Computed properties of Zr3ZnP (Cmcm)

This crystal was derived from Zr3SiN (Cmcm; itself a constructed crystal) by replacing N by P, then replacing Si by Zn.

The geometry is from PBEsol (our DFT code, 420 eV cutoff) under symmetry constraints. Values from the hybrid HSEsol (our DFT code) and the machine-learned potential PET-MAD-S 1.6 follow a separate relaxation.

Computing times, on virtual CPUs of a shared AMD EPYC server
Method | k-points | One run
PBEsol (our DFT code) | 8×8×3 | 38 s on 1 CPU
r2SCAN (our DFT code) | 8×8×3 | 36 s on 1 CPU
HSEsol (our DFT code) | 8×8×3 | 49 s on 6 CPUs
PET-MAD-S 1.6 | n/a | under 1 s on 1 CPU
One run is the wall time to compute the 10-atom cell from scratch, at fixed geometry with those k-points, plus any analysis of its bands, orbitals and charges, which differs between methods.

The formation energy's elemental references include orthorhombic P. HSEsol tends to make a metal's bands too wide and its moments too large, so a GGA is often nearer to measurement. HSEsol is HSE06's screened hybrid on PBEsol in place of PBE. The density of states is a broadened average over interpolated bands, and can be 20% or more from the value at the Fermi level itself.

data_Zr3ZnP
_symmetry_space_group_name_H-M 'Cmcm'
_symmetry_Int_Tables_number 63
_cell_length_a 3.914
_cell_length_b 10.25
_cell_length_c 9.564
_cell_angle_alpha 90
_cell_angle_beta 90
_cell_angle_gamma 90
loop_
_atom_site_label
_atom_site_fract_x
_atom_site_fract_y
_atom_site_fract_z
P1 0 0 0
Zn1 0 0.2376 0.25
Zr1 0 0.069 0.75
Zr2 0 0.6473 0.0652

Formation energy (eV/atom): PBEsol gives −0.710, PET-MAD-S 1.6 gives −0.747
Volume per atom (Å³): PBEsol gives 19.19, HSEsol gives 19.63, PET-MAD-S 1.6 gives 20.04
Bulk modulus (GPa): PBEsol gives 116, PET-MAD-S 1.6 gives 116
Density of states at E_F (states/eV per atom): PBEsol gives 0.76, HSEsol gives 0.55
Shear modulus (GPa): PBEsol gives 46, PET-MAD-S 1.6 gives 50
Debye temperature from elasticity (K): PBEsol gives 333, PET-MAD-S 1.6 gives 351

It has no band gap in PBEsol, and the states at the Fermi level are mainly Zr d. It has none in HSEsol either. SOGGA11 in the program VASP has no result, as it relaxes the crystal to another structure.

At 0 K, PBEsol finds no imaginary vibration at the zone centre.